Relaxed structures from a DFT study of an interstitial O2 molecule in amorphous In-Ga-Zn oxide (In:Ga:Zn = 3:2:1)

They can include metastable forms and reference structures, such as a clean host or a free molecule. Learned potentials proposed many of the starting structures, and made any amorphous part.

A periodic cell (Ga24In36O104Zn12, net moment 2 μB), relaxed in r2SCAN:
176
Lattice="13.0706 0 0 0 13.0706 0 0 0 13.0706" pbc="T T T"
O 6.992 12.3 0.135
Ga 10.96 2.064 0.167
O 12.104 9.238 0.246
O 10.388 12.074 0.323
Ga 5.46 11.274 0.392
Zn 8.171 2.521 0.714
O 8.758 9.207 0.694
In 12.285 11.341 0.722
O 6.265 1.779 0.92
O 0.603 3.103 0.94
O 10.286 3.66 0.893
O 3.213 1.347 1.022
O 4.526 4.04 1.104
Ga 7.847 5.866 1.088
Zn 4.567 5.979 1.136
Zn 0.609 8.274 1.097
O 3.833 11.762 1.134
In 10.509 8.055 1.246
O 5.89 9.751 1.362
O 6.443 6.917 1.474
O 7.68 4.143 1.622
Ga 0.029 5.292 1.57
O 0.943 12.22 1.583
O 11.478 1.167 1.669
In 2.592 3.426 1.687
O 9.633 6.087 1.675
Ga 7.131 0.115 1.816
In 3.777 9.498 2.043
O 1.762 5.361 2.211
O 12.368 7.07 2.154
O 8.514 1.274 2.281
O 1.667 9.351 2.279
Ga 4.084 0.386 2.385
O 8.256 11.683 2.373
In 10.048 12.772 2.379
In 6.007 3.358 2.512
O 4.065 7.381 2.488
In 7.769 9.729 2.464
Ga 10.216 4.486 2.63
In 12.788 2.31 2.79
O 11.528 11.217 2.764
O 12.119 4.368 2.876
O 5.711 12.668 2.911
O 4.62 2.003 3.312
O 9.857 8.631 3.263
Zn 2.574 6.602 3.447
Ga 1.245 12.371 3.377
O 5.022 4.964 3.543
O 1.647 2.903 3.585
In 5.925 6.907 3.67
O 2.909 0.007 3.782
O 7.253 8.499 3.949
Ga 11.053 9.888 3.93
O 0.032 0.604 3.99
Ga 12.132 6.998 4.033
O 4.257 10.077 3.987
O 9.875 3.498 4.127
O 7.764 5.896 4.147
Ga 1.139 9.453 4.054
Zn 8.829 1.874 4.179
O 12.488 8.797 4.332
O 9.782 0.135 4.52
Ga 8.938 7.286 4.511
O 7.013 2.746 4.562
Zn 0.922 4.381 4.642
O 10.567 6.234 4.601
O 1.04 11.133 4.707
Zn 2.333 1.574 4.848
O 2.209 8.154 4.81
In 5.419 11.6 4.772
Ga 5.475 1.789 4.936
O 0.365 6.176 4.958
Ga 4.322 4.538 5.151
O 2.75 5.463 5.233
In 11.784 12.691 5.239
O 7.359 10.944 5.33
O 10.765 10.786 5.462
Zn 7.474 4.551 5.558
Zn 3.874 8.912 5.629
O 3.929 2.726 5.664
O 5.373 7.557 5.699
O 12.658 3.437 5.751
O 5.717 0.301 5.928
In 10.786 4.448 5.902
Ga 1.745 6.862 6.142
In 6.819 9.055 6.099
O 8.664 8.04 6.158
In 9.036 11.733 6.155
O 5.659 4.818 6.358
O 1.502 1.106 6.539
O 11.337 1.278 6.53
O 4.93 10.353 6.556
O 8.918 4.525 6.819
Ga 13.01 2.025 6.938
O 12.599 11.966 7.018
O 1.551 3.934 7.287
O 3.214 7.668 7.263
O 8.777 0.35 7.388
In 1.533 12.13 7.372
In 4.864 6.362 7.53
In 3.878 2.899 7.713
O 0.768 6.936 7.664
O 11.23 8.271 7.689
In 12.001 10.145 7.738
In 6.782 0.615 7.794
O 9.761 10.655 7.938
Ga 10.398 1.11 8.059
O 5.84 2.403 8.093
O 11.322 4.965 8.058
In 9.222 8.553 8.092
O 1.109 4.546 8.241
O 7.181 9.171 8.223
Ga 4.769 11.072 8.226
O 3.439 12.344 8.21
O 1.158 10.013 8.269
Zn 12.072 6.718 8.37
O 3.855 4.794 8.508
O 12.706 1.993 8.774
In 9.236 4.945 8.871
In 1.961 8.056 8.928
O 6.138 12.096 8.896
O 9.87 2.541 9.108
O 2.91 2.371 9.392
O 5.6 6.924 9.365
O 1.068 12.658 9.38
O 4.589 9.679 9.486
O 10.783 0.038 9.624
O 8.996 7.058 9.562
Ga 6.161 8.65 9.623
Ga 6.391 3.026 9.748
In 11.864 3.587 9.725
O 7.39 4.535 9.712
Zn 9.874 11.243 9.766
O 11.94 10.402 9.934
In 2.962 0.427 10.059
O 7.22 1.414 10.101
O 12.693 7.44 10.2
In 0.954 10.762 10.347
In 3.048 4.308 10.383
In 12.699 0.485 10.54
O 2.466 6.401 10.505
In 9.215 1.143 10.614
O 10.431 4.699 10.646
O 0.639 4.112 10.765
O 2.261 9.041 10.768
O 8.485 12.165 10.892
In 6.376 12.671 10.947
O 5.241 3.765 11.041
In 6.244 5.767 11.012
O 9.49 9.565 11.016
In 11.506 8.821 11.22
Ga 3.851 10.138 11.208
Ga 8.713 7.759 11.29
O 6.889 8.261 11.323
O 2.783 11.645 11.284
O 4.644 0.748 11.353
In 0.514 6.097 11.469
O 1.497 1.135 11.637
O 12.057 2.158 11.743
O 5.505 10.877 11.673
Ga 3.05 7.518 11.967
O 0.133 11.902 12
Ga 0.929 2.836 12.169
O 2.72 3.538 12.321
O 8.042 5.967 12.284
O 4.703 6.563 12.318
O 10.311 7.363 12.27
O 9.306 1.69 12.53
In 10.283 5.25 12.56
In 8.811 11 12.635
In 4.618 2.4 12.657
O 3.893 9.028 12.802
O 12.347 5.435 12.992
O 1.564 7.143 12.983
Zn 5.874 8.25 13.049
In 2.157 12.734 13.042

A periodic cell (Ga24In36O104Zn12, net moment 2 μB), relaxed in HSE06:
176
Lattice="13.0706 0 0 0 13.0706 0 0 0 13.0706" pbc="T T T"
Ga 10.946 2.067 0.158
O 12.091 9.242 0.245
O 6.997 12.274 0.165
O 10.361 12.068 0.331
Ga 5.449 11.271 0.392
Zn 8.135 2.491 0.701
O 8.765 9.226 0.707
In 12.263 11.351 0.695
O 6.236 1.768 0.924
O 0.627 3.053 0.924
O 10.285 3.669 0.878
O 3.208 1.349 1.017
O 4.492 4.035 1.115
Ga 7.845 5.856 1.071
Zn 4.576 5.977 1.14
Zn 0.604 8.288 1.082
O 3.837 11.775 1.137
In 10.497 8.055 1.249
O 5.878 9.746 1.356
O 6.449 6.908 1.477
O 0.932 12.211 1.546
O 7.641 4.134 1.578
Ga 0.023 5.324 1.583
O 11.446 1.173 1.662
In 2.576 3.418 1.696
O 9.625 6.075 1.674
Ga 7.123 0.091 1.84
In 3.794 9.48 2.063
O 1.761 5.358 2.184
O 12.354 7.074 2.154
O 8.5 1.26 2.273
O 1.696 9.321 2.276
Ga 4.076 0.394 2.384
In 7.751 9.73 2.447
O 8.24 11.678 2.439
In 10.035 12.763 2.385
In 5.989 3.357 2.499
O 4.076 7.373 2.51
Ga 10.228 4.471 2.611
In 12.798 2.287 2.739
O 11.509 11.206 2.723
O 12.127 4.345 2.858
O 5.698 12.691 2.941
O 4.605 2.018 3.311
O 9.876 8.613 3.262
Ga 1.229 12.378 3.34
Zn 2.567 6.589 3.453
O 1.617 2.91 3.59
O 5.058 4.966 3.557
In 5.943 6.914 3.675
O 2.875 0.035 3.754
O 0 0.593 3.95
O 7.255 8.519 3.942
Ga 11.058 9.894 3.907
Ga 12.128 7.018 4.037
Ga 1.148 9.452 4.04
O 4.288 10.089 3.984
O 9.86 3.531 4.124
Zn 8.834 1.888 4.158
O 7.767 5.919 4.178
O 12.493 8.811 4.312
O 9.798 0.152 4.513
Ga 8.952 7.296 4.517
O 7.003 2.746 4.556
Zn 0.851 4.372 4.639
O 10.586 6.254 4.644
O 1.037 11.135 4.65
O 2.22 8.179 4.826
In 5.439 11.599 4.781
Zn 2.32 1.58 4.857
Ga 5.468 1.792 4.921
O 0.407 6.203 4.897
Ga 4.317 4.542 5.142
O 2.759 5.475 5.226
In 11.795 12.689 5.235
O 10.753 10.809 5.417
O 7.352 10.959 5.386
Zn 7.458 4.552 5.57
Zn 3.891 8.92 5.626
O 3.94 2.731 5.681
O 5.397 7.567 5.711
O 12.617 3.474 5.817
O 5.707 0.311 5.923
In 10.753 4.467 5.92
Ga 1.759 6.872 6.133
O 8.674 8.068 6.15
In 6.831 9.061 6.104
In 9.055 11.731 6.145
O 5.627 4.814 6.382
O 1.437 1.091 6.514
O 11.335 1.228 6.559
O 4.929 10.365 6.56
O 8.906 4.543 6.841
Ga 12.975 2.027 6.95
O 12.622 11.901 6.976
O 1.609 3.977 7.28
O 3.226 7.662 7.274
O 8.768 0.321 7.392
In 1.518 12.156 7.392
In 4.875 6.383 7.538
In 4.009 2.966 7.723
O 0.78 6.944 7.651
O 11.24 8.273 7.694
In 6.78 0.596 7.767
In 12.026 10.127 7.773
O 9.786 10.647 7.93
Ga 10.378 1.084 8.073
O 5.931 2.408 8.115
O 11.298 4.971 8.094
In 9.238 8.554 8.076
O 1.126 4.5 8.234
O 7.202 9.169 8.22
Ga 4.757 11.079 8.227
O 3.415 12.334 8.222
O 1.163 10.012 8.294
Zn 12.086 6.718 8.376
O 3.878 4.825 8.539
O 12.699 2.003 8.788
In 9.234 4.968 8.888
In 1.962 8.058 8.914
O 6.109 12.126 8.896
O 9.861 2.504 9.123
O 2.975 2.375 9.345
O 5.639 6.932 9.361
O 1.058 12.665 9.386
O 4.613 9.692 9.493
O 10.78 0.019 9.637
O 9.015 7.074 9.557
Ga 6.181 8.662 9.621
In 11.835 3.575 9.738
O 7.403 4.542 9.732
Ga 6.442 3.015 9.79
Zn 9.868 11.223 9.764
O 11.961 10.368 9.947
In 2.955 0.446 10.051
O 7.226 1.407 10.171
O 12.671 7.407 10.23
In 0.962 10.766 10.349
In 3.062 4.295 10.38
In 12.691 0.479 10.546
O 2.466 6.386 10.51
In 9.217 1.114 10.627
O 10.398 4.658 10.669
O 2.272 9.034 10.746
O 0.617 4.103 10.768
O 8.467 12.146 10.893
In 6.361 12.674 10.947
In 6.237 5.761 11.008
O 9.51 9.562 11.032
O 5.264 3.757 11.054
In 11.509 8.804 11.23
Ga 3.849 10.142 11.204
Ga 8.712 7.757 11.286
O 6.905 8.302 11.321
O 2.77 11.642 11.286
O 4.628 0.748 11.352
In 0.53 6.08 11.473
O 1.503 1.125 11.623
O 12.056 2.136 11.746
O 5.488 10.904 11.676
Ga 3.05 7.519 11.955
O 0.109 11.903 11.981
Ga 0.935 2.823 12.154
O 2.727 3.52 12.287
O 8.027 5.992 12.272
O 4.709 6.564 12.314
O 10.302 7.36 12.284
O 9.302 1.699 12.52
In 10.304 5.259 12.562
In 8.808 10.993 12.625
In 4.606 2.393 12.659
O 3.898 9.026 12.784
O 12.362 5.429 12.998
O 1.559 7.158 12.963
Zn 5.87 8.242 13.036
In 2.166 12.738 13.036

A periodic cell (Ga24In36O104Zn12, charge -1, net moment 1 μB), relaxed in r2SCAN:
176
Lattice="13.0706 0 0 0 13.0706 0 0 0 13.0706" pbc="T T T"
In 2.136 12.725 0.005
O 6.987 12.314 0.135
Ga 10.969 2.082 0.237
O 12.102 9.22 0.229
O 10.422 12.137 0.341
Ga 5.463 11.276 0.389
Zn 8.151 2.519 0.7
O 8.789 9.25 0.697
In 12.28 11.303 0.743
O 10.252 3.716 0.825
O 6.247 1.793 0.913
O 3.191 1.344 1.043
O 0.538 3.242 0.978
Ga 7.824 5.853 1.047
O 4.488 4.037 1.13
Zn 4.547 5.973 1.134
Zn 0.601 8.237 1.117
O 3.829 11.749 1.135
In 10.51 8.044 1.244
O 5.899 9.754 1.36
Ga 0.022 5.213 1.523
O 6.429 6.905 1.456
O 7.681 4.141 1.641
O 0.935 12.166 1.607
In 2.543 3.417 1.712
O 9.578 6.127 1.667
Ga 7.13 0.116 1.817
O 11.439 1.301 1.823
In 3.778 9.509 2.05
O 12.351 7.095 2.149
O 8.493 1.284 2.283
O 1.731 5.375 2.26
O 1.669 9.317 2.297
Ga 4.081 0.372 2.388
O 8.279 11.696 2.35
In 10.067 12.803 2.409
In 5.989 3.35 2.512
O 4.065 7.386 2.488
In 7.788 9.741 2.467
Ga 10.141 4.518 2.561
O 11.504 11.195 2.768
O 12.025 4.482 2.857
O 5.71 12.635 2.891
In 12.614 2.443 3.15
O 4.638 1.968 3.328
O 9.831 8.649 3.272
Zn 2.555 6.641 3.443
Ga 1.218 12.368 3.397
O 1.644 2.895 3.6
O 5.023 4.963 3.553
In 5.919 6.911 3.665
O 2.901 13.049 3.775
O 7.227 8.517 3.942
O 0.002 0.573 4.017
O 9.872 3.48 4.046
Ga 12.141 6.959 4.014
Ga 11.045 9.88 3.958
O 4.26 10.079 3.996
O 7.763 5.912 4.138
Ga 1.119 9.44 4.066
Zn 8.802 1.876 4.183
O 12.473 8.776 4.349
O 9.761 0.149 4.543
Ga 8.936 7.302 4.503
O 7.006 2.759 4.566
O 10.555 6.261 4.613
Zn 1.051 4.409 4.716
O 1.024 11.117 4.724
Zn 2.369 1.557 4.825
O 2.198 8.145 4.828
In 5.435 11.6 4.774
Ga 5.48 1.796 4.968
O 0.349 6.165 5.007
Ga 4.34 4.54 5.17
O 2.762 5.462 5.272
O 7.376 10.943 5.337
In 11.765 12.705 5.293
O 12.601 3.321 5.41
Zn 7.467 4.568 5.543
O 10.749 10.798 5.48
Zn 3.866 8.917 5.639
O 3.933 2.731 5.653
O 5.359 7.562 5.7
In 10.776 4.436 5.812
O 5.765 0.295 5.925
In 6.807 9.057 6.097
Ga 1.739 6.855 6.175
O 8.645 8.037 6.156
In 9.025 11.767 6.202
O 5.681 4.849 6.356
O 1.519 1.051 6.502
O 11.366 1.346 6.498
O 4.926 10.367 6.56
O 8.917 4.46 6.772
Ga 0.014 2.114 6.873
O 12.562 11.985 7.076
O 1.419 3.562 7.338
O 3.209 7.679 7.279
O 8.835 0.383 7.448
In 1.508 12.138 7.407
In 4.843 6.348 7.544
In 3.663 2.884 7.698
O 0.78 6.899 7.7
O 11.219 8.277 7.688
In 6.82 0.666 7.811
In 11.979 10.152 7.761
O 11.311 4.97 7.916
O 9.741 10.65 7.96
Ga 10.548 1.18 8.108
O 5.675 2.349 8.086
In 9.207 8.545 8.088
O 7.167 9.171 8.223
Ga 4.779 11.096 8.23
Zn 12.064 6.71 8.322
O 1.141 10.021 8.28
O 3.418 12.332 8.252
O 1.075 4.331 8.361
O 3.901 4.755 8.532
O 12.555 1.925 8.714
In 9.235 4.864 8.828
In 1.943 8.056 8.942
O 6.155 12.116 8.884
O 9.865 2.594 9.11
O 5.575 6.935 9.375
O 1.045 12.68 9.419
O 2.875 2.346 9.468
O 8.968 7.043 9.542
O 4.587 9.697 9.488
In 12.012 3.7 9.567
Ga 6.147 8.655 9.623
O 10.774 0.063 9.679
Ga 6.286 3.039 9.686
O 7.356 4.514 9.651
Zn 9.846 11.285 9.77
O 11.932 10.418 9.947
In 2.955 0.412 10.104
O 7.197 1.451 10.06
O 12.678 7.462 10.181
In 2.952 4.31 10.35
In 0.943 10.768 10.362
O 10.56 4.787 10.53
O 2.451 6.418 10.505
In 12.676 0.49 10.612
In 9.199 1.212 10.603
O 0.627 4.131 10.831
O 2.257 9.051 10.774
O 8.48 12.211 10.913
In 6.376 12.692 10.938
O 5.221 3.77 11.048
In 6.226 5.74 10.987
O 9.473 9.598 11.007
Ga 8.696 7.788 11.248
In 11.482 8.828 11.211
Ga 3.849 10.146 11.21
O 6.882 8.271 11.325
O 2.77 11.643 11.312
O 4.644 0.743 11.383
In 0.496 6.139 11.473
O 1.48 1.138 11.697
O 5.501 10.895 11.668
O 12.076 2.148 11.829
Ga 3.058 7.518 11.967
O 0.129 11.885 12.028
Ga 0.893 2.846 12.229
O 8.027 5.912 12.247
O 10.26 7.378 12.247
O 2.699 3.54 12.331
O 4.702 6.562 12.317
O 9.321 1.689 12.545
In 10.273 5.256 12.457
In 4.582 2.42 12.656
In 8.831 11.055 12.66
O 3.899 9.031 12.799
O 12.297 5.551 12.986
O 1.583 7.138 12.993
Zn 5.867 8.246 13.05

A periodic cell (Ga24In36O104Zn12, charge -1, net moment 1 μB), relaxed in HSE06:
176
Lattice="13.0706 0 0 0 13.0706 0 0 0 13.0706" pbc="T T T"
Ga 10.912 2.057 0.162
O 12.075 9.237 0.235
O 6.998 12.267 0.17
O 10.35 12.101 0.335
Ga 5.442 11.275 0.388
Zn 8.106 2.493 0.682
O 8.774 9.256 0.719
In 12.238 11.342 0.692
O 10.24 3.679 0.834
O 6.218 1.767 0.923
O 3.195 1.351 1.029
O 0.599 3.079 0.962
O 4.473 4.038 1.126
Ga 7.817 5.857 1.053
Zn 0.59 8.303 1.1
O 3.827 11.766 1.138
Zn 4.547 5.983 1.158
In 10.483 8.059 1.25
O 5.871 9.749 1.354
O 6.426 6.911 1.477
O 7.625 4.137 1.578
Ga 0.005 5.334 1.589
O 0.916 12.173 1.552
O 11.411 1.224 1.701
In 2.556 3.428 1.699
O 9.594 6.091 1.657
Ga 7.12 0.094 1.838
In 3.793 9.484 2.079
O 1.754 5.379 2.163
O 12.335 7.102 2.156
O 8.488 1.27 2.264
O 1.694 9.302 2.312
Ga 4.076 0.392 2.384
In 10.037 12.778 2.407
In 5.973 3.351 2.499
O 4.05 7.372 2.539
In 7.745 9.747 2.452
O 8.241 11.694 2.462
Ga 10.18 4.472 2.562
O 11.486 11.192 2.706
In 12.758 2.345 2.805
O 12.066 4.382 2.832
O 5.693 12.666 2.92
O 4.62 1.993 3.325
O 9.87 8.625 3.277
Ga 1.204 12.38 3.344
Zn 2.505 6.609 3.471
O 1.619 2.929 3.601
O 5.053 4.968 3.562
O 2.859 0.026 3.735
In 5.933 6.921 3.688
O 13.044 0.596 3.926
O 7.237 8.536 3.943
Ga 11.051 9.912 3.928
Ga 12.132 7.027 4.038
O 4.302 10.101 3.989
O 9.816 3.553 4.085
Ga 1.143 9.459 4.077
Zn 8.817 1.9 4.153
O 7.774 5.94 4.16
O 12.485 8.823 4.337
O 9.795 0.187 4.527
Ga 8.958 7.312 4.519
O 6.997 2.76 4.553
Zn 0.943 4.386 4.745
O 10.598 6.286 4.678
O 1.024 11.148 4.668
Zn 2.339 1.575 4.833
O 0.493 6.25 4.799
In 5.467 11.605 4.781
O 2.234 8.211 4.88
Ga 5.474 1.801 4.952
Ga 4.335 4.539 5.159
O 2.76 5.447 5.277
In 11.796 12.758 5.283
O 10.752 10.856 5.421
O 7.374 10.96 5.396
Zn 7.462 4.566 5.545
Zn 3.905 8.933 5.641
O 3.943 2.731 5.667
O 12.582 3.491 5.694
O 5.391 7.578 5.724
O 5.754 0.306 5.918
In 10.735 4.458 5.879
In 6.83 9.067 6.111
Ga 1.783 6.866 6.161
O 8.665 8.066 6.155
In 9.054 11.769 6.176
O 5.659 4.859 6.359
O 1.438 1.036 6.468
O 11.4 1.325 6.543
O 4.933 10.377 6.563
O 8.896 4.515 6.816
Ga 0.016 2.162 6.953
O 12.586 11.923 7.018
O 3.231 7.631 7.315
O 8.816 0.366 7.421
O 1.561 3.527 7.41
In 1.494 12.163 7.408
In 4.879 6.352 7.575
O 0.761 6.936 7.64
In 3.78 2.933 7.717
O 11.226 8.278 7.694
In 6.811 0.647 7.792
In 12.003 10.133 7.774
O 9.766 10.644 7.938
O 11.269 4.987 8.042
Ga 10.496 1.154 8.089
O 5.764 2.374 8.074
In 9.224 8.547 8.086
O 7.191 9.165 8.229
Ga 4.763 11.093 8.228
Zn 12.074 6.713 8.35
O 1.142 10.007 8.295
O 3.395 12.316 8.251
O 1.183 4.319 8.37
O 4.001 4.761 8.616
O 12.593 1.958 8.775
In 9.217 4.905 8.875
In 1.932 8.041 8.924
O 6.124 12.133 8.877
O 9.851 2.558 9.104
O 5.627 6.945 9.394
O 1.04 12.67 9.409
O 2.985 2.327 9.462
O 4.61 9.705 9.495
In 11.924 3.664 9.65
O 8.996 7.06 9.555
Ga 6.172 8.672 9.636
O 10.764 0.046 9.656
Ga 6.321 3.029 9.709
O 7.356 4.522 9.675
Zn 9.849 11.259 9.756
O 11.941 10.375 9.946
In 2.951 0.402 10.097
O 7.189 1.423 10.066
O 12.65 7.417 10.22
In 2.909 4.292 10.327
In 0.941 10.761 10.351
O 2.427 6.401 10.512
In 12.669 0.481 10.577
In 9.179 1.171 10.576
O 10.453 4.687 10.627
O 2.263 9.038 10.744
O 0.592 4.117 10.836
O 8.452 12.182 10.891
In 6.357 12.682 10.926
In 6.193 5.712 11
O 9.489 9.581 11.025
O 5.278 3.734 11.091
In 11.478 8.81 11.22
Ga 3.841 10.142 11.204
Ga 8.684 7.759 11.269
O 6.902 8.347 11.337
O 2.746 11.627 11.311
O 4.629 0.713 11.396
In 0.497 6.113 11.494
O 1.484 1.109 11.668
O 5.476 10.916 11.671
O 12.062 2.124 11.792
Ga 3.04 7.522 11.957
O 0.083 11.887 11.982
Ga 0.906 2.807 12.2
O 2.699 3.526 12.29
O 7.994 5.978 12.25
O 4.689 6.566 12.324
O 10.265 7.37 12.276
O 9.271 1.706 12.491
In 10.285 5.263 12.522
In 4.576 2.406 12.647
In 8.804 11.016 12.619
O 3.889 9.03 12.785
O 12.327 5.475 13.012
O 1.544 7.187 12.967
Zn 5.854 8.239 13.035
In 2.156 12.729 13.064

A periodic cell (Ga24In36O104Zn12, charge -2), relaxed in r2SCAN:
176
Lattice="13.0706 0 0 0 13.0706 0 0 0 13.0706" pbc="T T T"
O 6.969 12.313 0.137
Ga 10.978 2.094 0.24
O 12.095 9.234 0.212
O 10.417 12.151 0.336
Ga 5.446 11.279 0.392
Zn 8.158 2.517 0.674
O 8.794 9.262 0.683
In 12.275 11.311 0.731
O 10.239 3.739 0.767
O 6.257 1.793 0.884
O 3.182 1.348 1.046
O 0.528 3.248 0.966
Ga 7.827 5.861 1.011
O 4.489 4.03 1.129
Zn 4.531 5.97 1.136
Zn 0.602 8.252 1.116
O 3.806 11.749 1.126
In 10.511 8.05 1.229
O 6.431 6.91 1.431
O 5.892 9.754 1.352
Ga 0.034 5.207 1.484
O 7.695 4.147 1.606
O 9.568 6.149 1.647
O 0.927 12.183 1.595
In 2.529 3.433 1.711
Ga 7.125 0.116 1.81
O 11.415 1.349 1.853
O 1.77 5.426 2.117
O 12.347 7.109 2.114
In 3.772 9.501 2.051
O 8.478 1.292 2.274
O 1.664 9.325 2.305
O 8.286 11.704 2.341
Ga 4.07 0.37 2.387
In 10.07 12.82 2.403
In 6.014 3.336 2.486
Ga 10.125 4.525 2.501
O 4.06 7.386 2.487
In 7.791 9.75 2.453
O 11.997 4.528 2.808
O 11.5 11.199 2.755
O 5.699 12.608 2.86
In 12.598 2.499 3.195
O 4.674 1.949 3.304
O 9.829 8.661 3.26
Zn 2.518 6.626 3.434
Ga 1.203 12.389 3.387
O 5.124 4.958 3.523
O 1.644 2.945 3.611
In 5.93 6.929 3.651
O 2.885 0.003 3.777
O 7.22 8.539 3.93
O 13.068 0.593 4.014
O 9.842 3.51 3.997
Ga 12.185 6.929 3.983
Ga 11.056 9.881 3.952
O 4.26 10.087 3.986
O 7.792 5.94 4.123
Ga 1.12 9.45 4.084
Zn 8.801 1.89 4.17
O 12.475 8.763 4.33
O 9.758 0.168 4.533
Ga 8.969 7.316 4.495
O 7.017 2.761 4.561
O 10.597 6.293 4.641
O 1.003 11.139 4.713
Zn 2.357 1.593 4.829
In 5.436 11.6 4.762
O 0.468 6.15 4.888
O 2.195 8.191 4.874
Ga 5.484 1.806 4.965
Zn 1.104 4.324 4.96
Ga 4.403 4.557 5.13
O 2.93 5.614 5.15
O 12.516 3.271 5.334
O 7.377 10.947 5.319
In 11.754 12.732 5.287
Zn 7.478 4.582 5.508
O 10.746 10.815 5.464
O 3.962 2.759 5.61
Zn 3.872 8.911 5.636
O 5.38 7.574 5.7
In 10.759 4.433 5.772
O 5.767 0.292 5.901
O 8.656 8.056 6.142
In 6.815 9.067 6.089
Ga 1.791 6.802 6.174
In 9.016 11.773 6.198
O 5.712 4.862 6.353
O 1.514 1.103 6.526
O 11.336 1.345 6.529
O 4.923 10.371 6.551
O 8.916 4.453 6.745
Ga 13.037 2.113 6.915
O 1.773 4.144 6.861
O 12.554 12.005 7.063
O 3.233 7.658 7.299
O 8.792 0.367 7.442
In 1.496 12.162 7.392
In 4.868 6.346 7.55
In 3.506 2.986 7.64
O 0.792 6.88 7.682
O 11.223 8.299 7.654
In 6.78 0.699 7.804
O 0.773 3.58 7.78
In 11.972 10.175 7.755
O 11.286 5.007 7.876
O 9.737 10.647 7.951
Ga 10.505 1.186 8.144
O 5.561 2.337 8.058
In 9.213 8.532 8.081
O 7.182 9.187 8.218
Ga 4.763 11.109 8.214
O 3.397 12.336 8.245
Zn 12.068 6.736 8.278
O 1.137 10.037 8.255
O 4.007 4.756 8.621
O 12.375 1.849 8.816
In 9.226 4.788 8.816
In 1.934 8.069 8.914
O 6.134 12.129 8.869
O 9.682 2.573 9.057
In 12.152 3.788 9.43
O 5.601 6.965 9.374
O 1.017 12.705 9.404
O 2.857 2.386 9.45
O 8.981 7.035 9.54
O 4.591 9.714 9.479
Ga 6.193 3.064 9.626
O 7.313 4.513 9.61
Ga 6.157 8.686 9.621
O 10.69 0.041 9.716
Zn 9.777 11.294 9.756
O 11.943 10.421 9.933
In 2.921 0.45 10.079
O 7.111 1.474 10.057
O 12.666 7.465 10.152
In 0.941 10.791 10.342
In 3.011 4.314 10.4
O 10.606 4.712 10.474
O 2.465 6.428 10.489
In 12.624 0.503 10.606
In 9.118 1.23 10.597
O 0.691 4.152 10.748
O 2.254 9.067 10.743
O 8.413 12.214 10.912
In 6.323 12.706 10.925
In 6.222 5.743 10.967
O 9.476 9.615 10.997
O 5.215 3.774 11.073
Ga 8.696 7.799 11.232
In 11.486 8.841 11.196
Ga 3.835 10.161 11.194
O 6.891 8.308 11.325
O 2.755 11.656 11.29
O 4.59 0.743 11.395
In 0.512 6.154 11.437
O 1.478 1.15 11.677
O 5.479 10.908 11.668
O 12.102 2.157 11.863
Ga 3.06 7.533 11.945
O 0.114 11.902 12.016
Ga 0.879 2.856 12.209
O 8.033 5.918 12.21
O 10.265 7.38 12.224
O 4.697 6.561 12.309
O 2.682 3.546 12.351
In 10.297 5.256 12.381
O 9.333 1.668 12.542
In 4.574 2.416 12.669
In 8.817 11.076 12.655
O 3.897 9.039 12.78
O 12.314 5.538 12.936
O 1.559 7.201 12.939
Zn 5.861 8.25 13.04
In 2.129 12.742 13.057
